Relaxed structures from a DFT study of Ti on Hf's site in HfO2 (Pca21)

They can include metastable forms and reference structures, such as a clean host or a free molecule. Learned potentials proposed many of the starting structures, and made any amorphous part.

A periodic cell (Hf47O96Ti), relaxed in HSE06:
144
Lattice="-5.2461 -10.0602 5.0588 -5.2461 5.0301 -10.1176 5.2461 -5.0301 -10.1176" pbc="T T T"
Hf -0.175 -1.177 -17.691
O -1.412 -4.842 -16.458
O -1.421 0.181 -16.427
O -0.716 -2.174 -15.874
Hf 0.168 -3.87 -15.172
Hf -2.467 -1.189 -15.175
Hf -2.442 -6.18 -15.143
O -1.153 -4.9 -13.961
O -3.759 -5.134 -13.851
O -3.834 -0.211 -13.9
O -1.218 0.106 -13.895
O -4.53 -7.865 -13.383
O -1.912 -7.221 -13.366
O 0.703 -2.862 -13.363
O -4.517 -2.878 -13.313
O -1.967 -2.319 -13.305
Hf -0.183 -6.184 -12.656
Hf -2.798 -8.885 -12.637
Hf -5.397 -6.196 -12.627
Hf 2.46 -3.856 -12.64
Ti -2.86 -3.775 -12.596
Hf -0.16 -1.201 -12.614
Hf -2.798 1.165 -12.635
O -1.475 -4.787 -11.456
O -4.043 -10.247 -11.373
O -1.413 -9.867 -11.378
O -4.044 -5.206 -11.372
O 1.197 -5.209 -11.382
O 3.831 -4.848 -11.378
O -4.038 -0.191 -11.374
O -1.421 0.18 -11.376
O -3.318 -2.874 -10.911
O -3.345 -7.886 -10.836
O -5.952 -7.207 -10.835
O -0.719 -7.171 -10.834
O 1.913 -2.856 -10.837
O -5.951 -2.168 -10.834
O -0.696 -2.148 -10.801
O -3.333 2.171 -10.839
Hf -2.467 -6.172 -10.153
Hf -2.454 -11.235 -10.11
Hf -5.082 -8.897 -10.096
Hf 0.158 -8.87 -10.115
Hf 2.788 -6.202 -10.109
Hf -5.086 -3.865 -10.121
Hf 0.158 -3.854 -10.123
Hf -2.459 -1.179 -10.111
Hf -5.08 1.176 -10.109
O -3.842 -5.22 -8.852
O 1.402 -5.218 -8.852
O -6.457 -4.852 -8.851
O -1.224 -4.843 -8.881
O -3.836 -0.183 -8.852
O -6.464 0.186 -8.859
O -1.215 0.182 -8.852
O -3.831 -10.251 -8.846
O -1.212 -9.869 -8.849
O 4.033 -4.842 -8.844
O -1.914 -12.23 -8.307
O -4.553 -7.906 -8.296
O 0.7 -7.889 -8.311
O -7.156 -7.227 -8.318
O -1.927 -7.193 -8.31
O 3.325 -7.202 -8.302
O 0.703 -2.866 -8.306
O -4.525 -2.848 -8.341
O -7.16 -2.176 -8.319
O -1.921 -2.176 -8.312
O -4.545 2.171 -8.302
Hf -0.17 -11.229 -7.577
Hf -2.787 -8.883 -7.584
Hf 2.448 -8.889 -7.583
Hf -5.417 -6.209 -7.582
Hf -0.181 -6.208 -7.593
Hf -2.799 -3.861 -7.586
Hf 2.452 -3.856 -7.584
Hf -8.041 -3.849 -7.572
Hf -5.421 -1.176 -7.588
Hf -0.17 -1.179 -7.586
Hf -2.794 1.173 -7.579
O -4.039 -10.253 -6.324
O 1.21 -10.255 -6.292
O -1.41 -9.872 -6.315
O -9.281 -5.22 -6.317
O -4.036 -5.219 -6.322
O 1.216 -5.231 -6.318
O -6.658 -4.853 -6.323
O -1.408 -4.847 -6.335
O -4.032 -0.196 -6.324
O -1.408 0.184 -6.321
O -0.711 -12.238 -5.782
O -3.329 -7.893 -5.774
O 1.911 -7.889 -5.788
O -5.957 -7.207 -5.777
O -0.696 -7.203 -5.767
O -8.572 -2.857 -5.772
O -3.33 -2.863 -5.784
O 1.915 -2.867 -5.775
O -5.957 -2.181 -5.798
O -0.704 -2.179 -5.782
O -3.325 2.172 -5.78
Hf 0.176 -13.913 -5.053
Hf -5.077 -8.889 -5.053
Hf -2.449 -6.208 -5.056
Hf -5.081 -3.852 -5.051
Hf 0.17 -3.862 -5.057
Hf -2.45 -1.177 -5.054
Hf -2.445 -11.239 -5.048
Hf 0.192 -8.883 -5.024
Hf -7.7 -6.204 -5.049
O -3.831 -10.248 -3.793
O -1.19 -9.886 -3.786
O -9.086 -5.217 -3.784
O -3.833 -5.222 -3.79
O -6.458 -4.849 -3.792
O -1.214 -4.848 -3.798
O -3.806 -0.18 -3.792
O -1.2 0.183 -3.79
O -1.904 -7.214 -3.254
O -4.537 -2.851 -3.257
O -1.91 -2.176 -3.25
O -1.915 -12.232 -3.241
O -4.539 -7.892 -3.248
O -7.163 -7.203 -3.246
O 0.706 -2.871 -3.248
Hf -2.794 -8.89 -2.523
Hf -5.416 -6.206 -2.522
Hf -0.173 -6.205 -2.517
Hf -2.8 -3.853 -2.527
Hf -0.168 -1.179 -2.522
O -4.034 -10.253 -1.262
O -1.416 -9.874 -1.259
O -4.039 -5.21 -1.259
O -1.414 -4.844 -1.269
O -3.329 -7.889 -0.725
O -5.95 -7.2 -0.717
O -3.337 -2.854 -0.72
O -0.711 -2.172 -0.715
Hf -2.454 -11.24 0.006
Hf -5.074 -8.887 0.008
Hf -2.458 -6.202 0.005
O -3.83 -10.251 1.272
O -3.842 -5.218 1.274
O -4.538 -7.887 1.812

A periodic cell (Hf47O96Ti, charge -1, net moment 1 μB), relaxed in HSE06:
144
Lattice="-5.2461 -10.0602 5.0588 -5.2461 5.0301 -10.1176 5.2461 -5.0301 -10.1176" pbc="T T T"
Hf -0.175 -1.173 -17.698
O -1.411 -4.837 -16.457
O -1.413 0.178 -16.43
O -0.696 -2.176 -15.899
Hf 0.164 -3.866 -15.165
Hf -2.457 -6.172 -15.144
Hf -2.441 -1.211 -15.136
O -1.178 -4.883 -13.952
O -3.868 -5.236 -13.912
O -3.832 -0.19 -13.909
O -1.212 0.183 -13.902
O -4.549 -7.902 -13.354
O -1.919 -7.212 -13.362
O -4.54 -2.869 -13.359
O 0.723 -2.866 -13.363
O -1.897 -2.207 -13.357
Hf -5.398 -6.184 -12.653
Hf -0.186 -6.177 -12.652
Hf -2.797 -8.883 -12.638
Hf 2.462 -3.856 -12.643
Ti -2.841 -3.836 -12.596
Hf -0.193 -1.202 -12.639
Hf -2.79 1.171 -12.643
O -4.034 -10.249 -11.38
O -1.41 -9.873 -11.383
O -4.022 -5.21 -11.387
O 1.227 -5.224 -11.387
O -1.391 -4.814 -11.405
O 3.847 -4.84 -11.38
O -4.035 -0.183 -11.384
O -1.414 0.189 -11.378
O -3.327 -7.887 -10.832
O -5.944 -7.195 -10.829
O -0.71 -7.192 -10.839
O -3.34 -2.851 -10.808
O 1.92 -2.864 -10.837
O -5.956 -2.164 -10.834
O -0.691 -2.149 -10.803
O -3.328 2.172 -10.835
Hf -2.449 -6.168 -10.151
Hf -2.455 -11.235 -10.113
Hf -5.076 -8.886 -10.11
Hf 0.165 -8.878 -10.121
Hf 2.794 -6.2 -10.116
Hf -5.057 -3.851 -10.126
Hf 0.161 -3.865 -10.129
Hf -2.46 -1.187 -10.115
Hf -5.077 1.172 -10.116
O -3.834 -10.249 -8.855
O -1.212 -9.869 -8.856
O -3.838 -5.222 -8.855
O 1.406 -5.22 -8.856
O -6.457 -4.839 -8.853
O -1.219 -4.838 -8.858
O 4.03 -4.842 -8.851
O -3.842 -0.189 -8.853
O -6.464 0.189 -8.861
O -1.216 0.193 -8.846
O -1.909 -12.229 -8.309
O -4.547 -7.895 -8.298
O 0.702 -7.888 -8.317
O -7.163 -7.199 -8.305
O -1.923 -7.194 -8.31
O 3.33 -7.201 -8.313
O -4.546 -2.865 -8.294
O 0.701 -2.866 -8.301
O -7.168 -2.165 -8.312
O -1.925 -2.162 -8.288
O -4.541 2.17 -8.307
Hf -0.169 -11.225 -7.582
Hf -2.793 -8.883 -7.587
Hf 2.449 -8.887 -7.593
Hf -5.415 -6.2 -7.588
Hf -0.176 -6.207 -7.583
Hf -2.798 -3.858 -7.586
Hf 2.452 -3.859 -7.579
Hf -8.036 -3.847 -7.577
Hf -5.424 -1.175 -7.583
Hf -0.17 -1.178 -7.587
Hf -2.795 1.171 -7.584
O -4.032 -10.25 -6.325
O 1.22 -10.243 -6.329
O -1.408 -9.876 -6.327
O -9.274 -5.217 -6.321
O -4.034 -5.216 -6.323
O 1.207 -5.215 -6.324
O -6.655 -4.844 -6.323
O -1.413 -4.841 -6.326
O -4.032 -0.192 -6.323
O -1.406 0.189 -6.319
O -0.704 -12.228 -5.776
O -3.33 -7.892 -5.774
O 1.914 -7.883 -5.801
O -5.951 -7.201 -5.776
O -0.705 -7.201 -5.772
O -8.572 -2.856 -5.767
O -3.323 -2.863 -5.77
O 1.924 -2.858 -5.772
O -5.955 -2.173 -5.787
O -0.698 -2.169 -5.772
O -3.319 2.169 -5.779
Hf 0.177 -13.91 -5.05
Hf -2.454 -11.233 -5.057
Hf -5.08 -8.896 -5.061
Hf -7.696 -6.203 -5.054
Hf -2.448 -6.207 -5.055
Hf 0.176 -3.862 -5.057
Hf -5.078 -3.846 -5.052
Hf -2.447 -1.174 -5.055
Hf 0.198 -8.888 -5.027
O -3.844 -10.253 -3.795
O -1.232 -9.865 -3.797
O -9.083 -5.221 -3.792
O -3.835 -5.219 -3.795
O -6.457 -4.846 -3.795
O -1.208 -4.847 -3.797
O -3.815 -0.184 -3.794
O -1.202 0.186 -3.792
O -1.917 -12.229 -3.246
O -4.541 -7.892 -3.25
O -7.164 -7.2 -3.245
O -1.922 -7.197 -3.242
O -4.539 -2.854 -3.249
O 0.709 -2.861 -3.247
O -1.91 -2.17 -3.246
Hf -2.794 -8.89 -2.531
Hf -5.415 -6.206 -2.528
Hf -0.157 -6.221 -2.527
Hf -2.794 -3.854 -2.53
Hf -0.162 -1.173 -2.525
O -4.028 -10.249 -1.265
O -1.401 -9.867 -1.269
O -4.034 -5.215 -1.269
O -1.41 -4.837 -1.268
O -3.327 -7.89 -0.72
O -5.945 -7.198 -0.717
O -3.325 -2.863 -0.716
O -0.702 -2.167 -0.719
Hf -2.441 -11.23 0.002
Hf -5.07 -8.885 0.005
Hf -2.452 -6.199 -0.004
O -3.829 -10.245 1.267
O -3.841 -5.218 1.258
O -4.539 -7.889 1.815

A periodic cell (Hf47O96Ti, charge -1, net moment 1 μB), relaxed in HSE06:
144
Lattice="-5.2461 -10.0602 5.0588 -5.2461 5.0301 -10.1176 5.2461 -5.0301 -10.1176" pbc="T T T"
Hf -0.175 -1.138 -17.742
O -1.416 -4.849 -16.438
O -1.401 0.194 -16.449
O -0.705 -2.165 -15.904
Hf -2.466 -6.223 -15.171
Hf 0.164 -3.85 -15.174
Hf -2.445 -1.173 -15.179
O -3.834 -5.215 -13.91
O -1.214 -4.84 -13.908
O -3.835 -0.19 -13.911
O -1.213 0.187 -13.917
O -1.915 -7.197 -13.358
O -4.543 -2.862 -13.36
O 0.696 -2.861 -13.367
O -1.922 -2.169 -13.367
O -4.529 -7.884 -13.337
Hf -2.812 -8.886 -12.655
Hf -5.41 -6.219 -12.644
Hf -0.172 -6.205 -12.644
Hf -2.794 -3.858 -12.643
Hf 2.46 -3.867 -12.638
Hf -0.169 -1.175 -12.645
Hf -2.8 1.177 -12.641
O -4.031 -10.254 -11.386
O -1.408 -9.869 -11.38
O -4.031 -5.222 -11.379
O 1.196 -5.216 -11.381
O 3.803 -4.884 -11.424
O -1.416 -4.844 -11.379
O -4.034 -0.193 -11.381
O -1.409 0.186 -11.387
O -3.323 -7.899 -10.822
O -5.943 -7.193 -10.818
O -0.704 -7.199 -10.826
O -3.33 -2.863 -10.833
O 1.902 -2.868 -10.833
O -5.949 -2.171 -10.828
O -0.712 -2.17 -10.839
O -3.321 2.155 -10.824
Hf -2.448 -11.234 -10.116
Hf -5.071 -8.889 -10.116
Hf 0.173 -8.893 -10.105
Hf -2.452 -6.21 -10.111
Hf 2.808 -6.18 -10.122
Hf -5.082 -3.863 -10.111
Hf 0.163 -3.859 -10.115
Hf -2.456 -1.172 -10.117
Hf -5.076 1.173 -10.109
O -3.836 -10.25 -8.857
O 1.396 -5.225 -8.856
O 4.014 -4.816 -8.878
O -1.216 0.189 -8.86
O -1.209 -9.886 -8.841
O -3.838 -5.222 -8.85
O -6.46 -4.848 -8.849
O -1.221 -4.844 -8.849
O -3.837 -0.191 -8.849
O -6.457 0.186 -8.848
O -1.925 -12.236 -8.309
O -4.54 -7.897 -8.299
O 0.703 -7.893 -8.296
O -7.165 -7.2 -8.299
O -1.917 -7.203 -8.299
O 3.33 -7.195 -8.307
O -4.541 -2.864 -8.302
O 0.704 -2.865 -8.308
O -7.165 -2.174 -8.296
O -1.917 -2.172 -8.311
O -4.544 2.175 -8.307
Hf -2.79 -8.897 -7.582
Hf 2.455 -8.884 -7.583
Hf -5.418 -6.206 -7.581
Hf -0.168 -6.203 -7.583
Hf -8.068 -3.862 -7.555
Hf -2.793 -3.858 -7.584
Hf 2.462 -3.865 -7.601
Hf -5.422 -1.178 -7.579
Hf -0.168 -1.174 -7.595
Hf -2.799 1.181 -7.585
Hf -0.179 -11.273 -7.546
O -4.031 -10.251 -6.329
O 1.211 -10.251 -6.318
O -1.409 -9.878 -6.313
O -9.249 -5.239 -6.324
O -4.024 -5.223 -6.321
O 1.221 -5.219 -6.324
O -6.638 -4.836 -6.322
O -1.405 -4.841 -6.321
O -4.036 -0.186 -6.322
O -1.408 0.185 -6.335
O -0.725 -12.269 -5.769
O -3.324 -7.892 -5.774
O 1.918 -7.892 -5.772
O -5.953 -7.199 -5.775
O -0.702 -7.2 -5.773
O -8.576 -2.871 -5.769
O -3.327 -2.861 -5.779
O 1.926 -2.866 -5.769
O -5.947 -2.168 -5.767
O -0.702 -2.171 -5.786
O -3.324 2.165 -5.771
Hf -2.428 -11.266 -5.051
Hf -5.074 -8.888 -5.06
Hf 0.17 -8.891 -5.053
Hf -7.719 -6.186 -5.065
Hf -2.449 -6.203 -5.053
Hf -5.074 -3.86 -5.055
Hf -2.447 -1.173 -5.054
Ti 0.218 -13.898 -5.009
Hf 0.178 -3.848 -5.048
O -3.84 -10.252 -3.801
O -1.209 -9.874 -3.79
O -9.094 -5.211 -3.801
O -3.835 -5.217 -3.791
O -6.466 -4.84 -3.797
O -1.21 -4.847 -3.792
O -3.835 -0.192 -3.793
O -1.21 0.191 -3.811
O -4.542 -7.891 -3.251
O -1.914 -2.176 -3.26
O -1.932 -12.211 -3.216
O -7.171 -7.194 -3.242
O -1.917 -7.204 -3.248
O -4.542 -2.863 -3.246
O 0.703 -2.858 -3.239
Hf -2.792 -8.897 -2.534
Hf -5.422 -6.202 -2.529
Hf -0.173 -6.206 -2.522
Hf -2.792 -3.848 -2.517
Hf -0.167 -1.144 -2.499
O -4.029 -10.254 -1.272
O -1.41 -9.867 -1.259
O -4.036 -5.222 -1.261
O -1.414 -4.851 -1.26
O -3.326 -7.892 -0.73
O -5.953 -7.203 -0.727
O -3.331 -2.858 -0.717
O -0.706 -2.185 -0.717
Hf -2.451 -11.232 0.006
Hf -5.072 -8.89 -0.007
Hf -2.458 -6.211 0.014
O -3.842 -10.246 1.258
O -3.828 -5.212 1.269
O -4.535 -7.883 1.784
